Relaxed surfaces of La2Pd6Si (Fm-3m)

Miller indices refer to the conventional cell with roughly a = 8.8 Å. A slab's termination, or an adsorbate's site, needn't be the most stable one. Unless it was free, the lattice is the bulk crystal's, which may come from another functional.

A (111) slab (6 La, 18 Pd and 3 Si atoms), relaxed in r2SCAN with the first 9 atoms held:
27
Lattice="6.2136 0 0 -3.1068 5.3812 0 0 0 28.5461" pbc="T T F"
Pd 1.417 0.818 12.893
Pd 4.797 0.818 12.893
Pd 3.107 3.745 12.893
La 0 3.587 13.005
Si 3.107 1.794 14.273
La 0 0 15.541
Pd -1.417 2.769 15.653
Pd 1.417 2.769 15.653
Pd 0 5.224 15.653
La 0 0 7.893
Pd 3.107 0.169 7.86
Pd 1.7 2.606 7.86
Pd 4.514 2.606 7.86
Si 0 3.587 9.164
La 3.107 1.794 10.397
Pd 0 1.638 10.577
Pd -1.689 4.562 10.577
Pd 1.689 4.562 10.577
Pd 0 1.95 17.969
Pd -1.418 4.406 17.969
Pd 1.418 4.406 17.969
La 3.107 1.794 18.149
Si 0 0 19.382
Pd 1.7 0.981 20.686
Pd 4.514 0.981 20.686
Pd 3.107 3.418 20.686
La 0 3.587 20.653

A (311) slab (8 La, 24 Pd and 4 Si atoms), relaxed in r2SCAN with the first 18 atoms held:
36
Lattice="6.2136 0 0 -3.1068 10.3042 0 0 0 25.0295" pbc="T T F"
Pd 1.69 4.092 10.47
Pd 4.524 4.092 10.47
La 0 9.367 10.528
Pd 3.107 9.285 10.702
Si 0 5.62 11.19
Pd 3.107 1.956 11.678
La 0 1.873 11.852
Pd -1.69 7.149 11.91
Pd 1.69 7.149 11.91
Pd -1.69 9.713 13.119
Pd 1.69 9.713 13.119
La 3.107 4.684 13.177
Pd 0 4.602 13.351
Si 3.107 0.937 13.839
Pd 3.107 7.576 14.328
La 0 7.494 14.502
Pd 1.417 2.465 14.56
Pd 4.797 2.465 14.56
La 0 3.621 8.006
Pd -1.381 8.676 8.061
Pd 1.381 8.676 8.061
Pd 3.107 3.476 8.255
Si 3.107 10.211 8.454
Pd 0 6.425 8.968
La 3.107 6.497 9.076
Pd 1.613 1.419 9.272
Pd 4.601 1.419 9.272
Pd -1.494 5.138 15.758
Pd 1.494 5.138 15.758
La 0 0.06 15.954
Pd 3.107 0.132 16.061
Si 3.107 6.65 16.576
Pd 0 3.081 16.775
La 3.107 2.936 17.024
Pd -1.381 8.186 16.968
Pd 1.381 8.186 16.968

A (511) slab (14 La, 42 Pd and 7 Si atoms), relaxed in r2SCAN with the first 23 atoms held:
63
Lattice="6.2136 0 0 -3.1068 16.1435 0 0 0 27.5151" pbc="T T F"
Si 0 11.958 11.662
La 3.107 5.381 12.085
Pd -1.69 13.584 12.122
Pd 1.69 13.584 12.122
Pd 0 5.329 12.27
Pd 3.107 8.423 12.745
Pd 1.417 0.168 12.893
Pd 4.797 0.168 12.893
La 0 8.371 12.931
Si 3.107 1.794 13.353
Pd 1.417 3.42 13.813
Pd 4.797 3.42 13.813
La 3.107 11.36 13.776
Pd 0 11.308 13.962
Pd 3.107 14.402 14.436
Pd 1.417 6.147 14.585
Pd 4.797 6.147 14.585
La 0 14.35 14.622
Si 3.107 7.773 15.044
La 0 1.196 15.467
Pd -1.417 9.399 15.504
Pd 1.417 9.399 15.504
Pd 3.107 1.143 15.653
Pd -1.465 14.784 8.256
Pd 1.465 14.784 8.256
Si 0 0.344 8.441
Pd 1.71 1.876 8.806
Pd 4.503 1.876 8.806
La 0 9.623 8.873
Pd 3.107 9.554 9.091
Pd 0 12.65 9.395
La 3.107 12.518 9.454
Pd 1.703 4.535 9.624
Pd 4.511 4.535 9.624
Si 0 6.073 9.939
Pd 1.696 7.594 10.399
Pd 4.517 7.594 10.399
La 0 15.727 10.47
Pd 3.107 15.422 10.605
Pd 3.107 2.597 11.109
La 0 2.458 11.151
Pd -1.677 10.349 11.265
Pd 1.677 10.349 11.265
Pd 0 4.31 16.122
Pd -1.449 12.186 16.177
Pd 1.449 12.186 16.177
La 3.107 4.187 16.256
Pd -1.513 15.252 16.969
Pd 1.513 15.252 16.969
Si 3.107 13.497 17.237
Pd 3.107 7.231 17.348
La 0 7.281 17.314
Pd 0 10.357 17.71
Pd 1.702 1.852 17.983
Pd 4.512 1.852 17.983
La 3.107 10.19 18.018
Si 0 3.411 18.371
Pd 1.665 5.098 18.514
Pd 4.548 5.098 18.514
La 0 13.09 18.805
Pd 0 15.923 19.158
La 3.107 16.062 19.439
Pd 3.107 12.975 19.529

A (221) slab (14 La, 42 Pd and 7 Si atoms), relaxed in r2SCAN with the first 25 atoms held:
63
Lattice="6.2136 0 0 0 18.6409 0 0 0 27.6135" pbc="T T F"
Pd 3.107 4.996 11.674
Pd 1.417 17.042 12.214
Pd 4.797 17.042 12.214
Si 0 12.427 12.342
Pd 1.417 7.812 12.471
Pd 4.797 7.812 12.471
Pd 3.107 1.217 13.01
La 0 1.036 13.074
Pd 0 10.174 13.139
La 3.107 10.356 13.074
Pd 1.69 3.579 13.678
Pd 4.524 3.579 13.678
Si 3.107 17.605 13.807
Pd 1.69 12.991 13.935
Pd 4.524 12.991 13.935
La 3.107 6.214 14.539
Pd 0 6.395 14.475
La 0 15.534 14.539
Pd 3.107 15.352 14.603
Pd 1.417 8.757 15.143
Pd 4.797 8.757 15.143
Si 0 4.142 15.271
Pd 1.417 18.169 15.4
Pd 4.797 18.169 15.4
Pd 3.107 11.573 15.939
Pd 1.697 2.026 8.126
Pd 4.516 2.026 8.126
La 3.107 4.528 8.695
Pd 0 4.277 8.962
Pd 1.371 6.828 9.325
Pd 4.843 6.828 9.325
Si 0 1.702 9.663
La 3.107 0.161 10.121
La 0 9.4 10.111
Pd 3.107 9.479 10.14
Pd 0 18.117 10.195
Pd 1.704 11.817 10.825
Pd 4.51 11.817 10.825
Si 3.107 7.244 10.868
Pd 1.7 2.738 10.994
Pd 4.514 2.738 10.994
La 0 5.272 11.604
La 3.107 14.417 11.624
Pd 0 14.687 11.603
Pd 0 1.882 16.01
La 3.107 2.153 15.99
La 0 11.298 16.01
Pd 1.7 13.832 16.62
Pd 4.514 13.832 16.62
Si 3.107 9.326 16.745
Pd 1.704 4.753 16.789
Pd 4.51 4.753 16.789
Pd 0 17.094 17.418
Pd 3.107 7.091 17.473
La 0 7.17 17.503
La 3.107 16.409 17.492
Si 0 14.867 17.951
Pd 1.371 9.741 18.288
Pd 4.843 9.741 18.288
Pd 0 12.293 18.651
La 3.107 12.041 18.918
Pd 1.697 14.543 19.487
Pd 4.516 14.543 19.487

A (211) slab (12 La, 36 Pd and 6 Si atoms), relaxed in r2SCAN with the first 22 atoms held:
54
Lattice="6.2136 0 0 0 15.2202 0 0 0 26.5597" pbc="T T F"
Pd 1.69 8.767 11.407
Pd 4.524 8.767 11.407
Pd 1.417 1.38 11.565
Pd 4.797 1.38 11.565
Pd 3.107 6.453 12.226
La 0 6.342 12.383
Si 0 10.147 12.383
La 0 13.952 12.383
Pd 3.107 13.841 12.54
Pd 1.417 3.694 13.201
Pd 4.797 3.694 13.201
Pd 1.69 11.526 13.359
Pd 4.524 11.526 13.359
Pd 0 1.38 14.019
La 3.107 1.268 14.177
Si 3.107 5.073 14.177
La 3.107 8.878 14.177
Pd 0 8.767 14.334
Pd 1.69 13.841 14.995
Pd 4.524 13.841 14.995
Pd 1.417 6.453 15.152
Pd 4.797 6.453 15.152
Pd 1.661 3.558 8.173
Pd 4.552 3.558 8.173
Pd 3.107 1.206 8.559
La 0 1.127 8.777
Si 0 5.109 8.785
La 0 8.779 8.937
Pd 3.107 8.677 9.097
Pd 1.411 13.8 9.72
Pd 4.802 13.8 9.72
Pd 1.677 6.412 9.756
Pd 4.536 6.412 9.756
La 3.107 11.415 10.441
Pd 0 11.461 10.394
Si 3.107 0.026 10.545
La 3.107 3.73 10.62
Pd 0 3.64 10.717
Pd 3.107 11.58 15.843
La 0 11.49 15.939
Si 0 15.194 16.014
La 0 3.805 16.119
Pd 3.107 3.759 16.166
Pd 1.696 1.42 16.84
Pd 4.518 1.42 16.84
Pd 1.43 8.808 16.804
Pd 4.784 8.808 16.804
Pd 0 6.543 17.463
La 3.107 6.441 17.622
Si 3.107 10.111 17.775
La 3.107 14.093 17.782
Pd 0 14.015 18
Pd 1.445 11.662 18.386
Pd 4.768 11.662 18.386

A (331) slab (12 La, 36 Pd and 6 Si atoms), relaxed in r2SCAN with the first 26 atoms held:
54
Lattice="6.2136 0 0 3.1068 13.5423 0 0 0 29.0091" pbc="T T F"
Pd 4.524 11.016 11.852
Pd 7.903 11.016 11.852
Pd 3.107 4.089 12.029
La 6.214 4.277 11.985
Pd 3.107 0.188 12.948
La 0 0 12.993
Pd 4.797 6.802 13.125
Pd 7.631 6.802 13.125
Si 6.214 11.404 13.497
Pd 1.69 2.463 13.868
Pd 4.524 2.463 13.868
Pd 6.214 9.078 14.045
La 3.107 9.266 14.001
La 3.107 4.989 15.009
Pd 6.214 5.177 14.964
Pd 4.524 11.792 15.141
Pd 7.903 11.792 15.141
Si 6.214 2.851 15.513
Pd 4.797 7.453 15.884
Pd 7.631 7.453 15.884
La 3.107 0.713 16.017
Pd 6.214 0.525 16.061
La 6.214 9.979 17.025
Pd 3.107 10.166 16.98
Pd 1.69 3.239 17.157
Pd 4.524 3.239 17.157
Pd 1.694 1.468 8.171
Pd 4.52 1.468 8.171
La 3.107 3.895 9.002
Pd 6.214 3.606 9.237
Si 6.214 1.007 9.676
Pd 4.84 6.072 9.89
Pd 7.587 6.072 9.89
Pd 3.107 12.276 9.945
La 6.214 12.968 9.956
La 6.214 8.511 10.995
Pd 3.107 8.767 10.959
Pd 1.708 1.886 11.115
Pd 4.506 1.886 11.115
Si 3.107 6.444 11.458
Si 3.107 7.811 17.551
Pd 4.506 12.369 17.894
Pd 7.921 12.369 17.894
La 6.214 5.744 18.014
Pd 3.107 5.488 18.05
La 6.214 1.287 19.053
Pd 3.107 1.979 19.064
Pd 4.84 8.183 19.119
Pd 7.587 8.183 19.119
Si 6.214 13.248 19.333
Pd 6.214 10.649 19.772
La 3.107 10.361 20.007
Pd 4.52 12.787 20.838
Pd 7.908 12.787 20.838

A (221) slab (14 La, 42 Pd and 7 Si atoms), relaxed in r2SCAN with the first 23 atoms held:
63
Lattice="6.2136 0 0 0 18.6409 0 0 0 26.0205" pbc="T T F"
Pd 1.417 14.971 11.417
Pd 4.797 14.971 11.417
Si 0 10.356 11.546
Pd 1.417 5.741 11.674
Pd 4.797 5.741 11.674
Pd 3.107 17.787 12.214
Pd 0 8.103 12.342
La 3.107 8.285 12.278
La 0 17.605 12.278
Pd 1.69 1.508 12.882
Pd 4.524 1.508 12.882
Si 3.107 15.534 13.01
Pd 1.69 10.919 13.139
Pd 4.524 10.919 13.139
La 3.107 4.142 13.743
Pd 0 4.324 13.678
La 0 13.463 13.743
Pd 3.107 13.281 13.807
Pd 1.417 6.686 14.346
Pd 4.797 6.686 14.346
Si 0 2.071 14.475
Pd 1.417 16.097 14.603
Pd 4.797 16.097 14.603
Pd 0 2.587 7.807
La 3.107 2.375 8.058
Pd 1.408 4.889 8.476
Pd 4.805 4.889 8.476
Si 0 0.364 8.562
Pd 1.412 14.28 8.881
Pd 4.802 14.28 8.881
La 0 7.377 9.329
La 3.107 16.523 9.321
Pd 0 16.736 9.402
Pd 3.107 7.327 9.481
Pd 1.694 9.742 9.999
Pd 4.52 9.742 9.999
Si 3.107 5.025 10.113
Pd 1.715 0.487 10.191
Pd 4.499 0.487 10.191
La 3.107 12.391 10.626
La 0 3.157 10.678
Pd 0 12.557 10.676
Pd 3.107 2.804 10.915
Pd 3.107 9.623 15.106
La 0 9.271 15.342
Pd 0 18.511 15.344
La 3.107 0.036 15.394
Pd 1.715 11.94 15.829
Pd 4.499 11.94 15.829
Si 3.107 7.402 15.908
Pd 1.694 2.685 16.021
Pd 4.52 2.685 16.021
Pd 3.107 5.1 16.539
Pd 0 14.332 16.618
La 0 5.05 16.691
La 3.107 14.545 16.699
Pd 1.412 16.788 17.139
Pd 4.802 16.788 17.139
Pd 1.408 7.539 17.545
Pd 4.805 7.539 17.545
Si 0 12.064 17.459
La 3.107 10.052 17.962
Pd 0 9.84 18.213
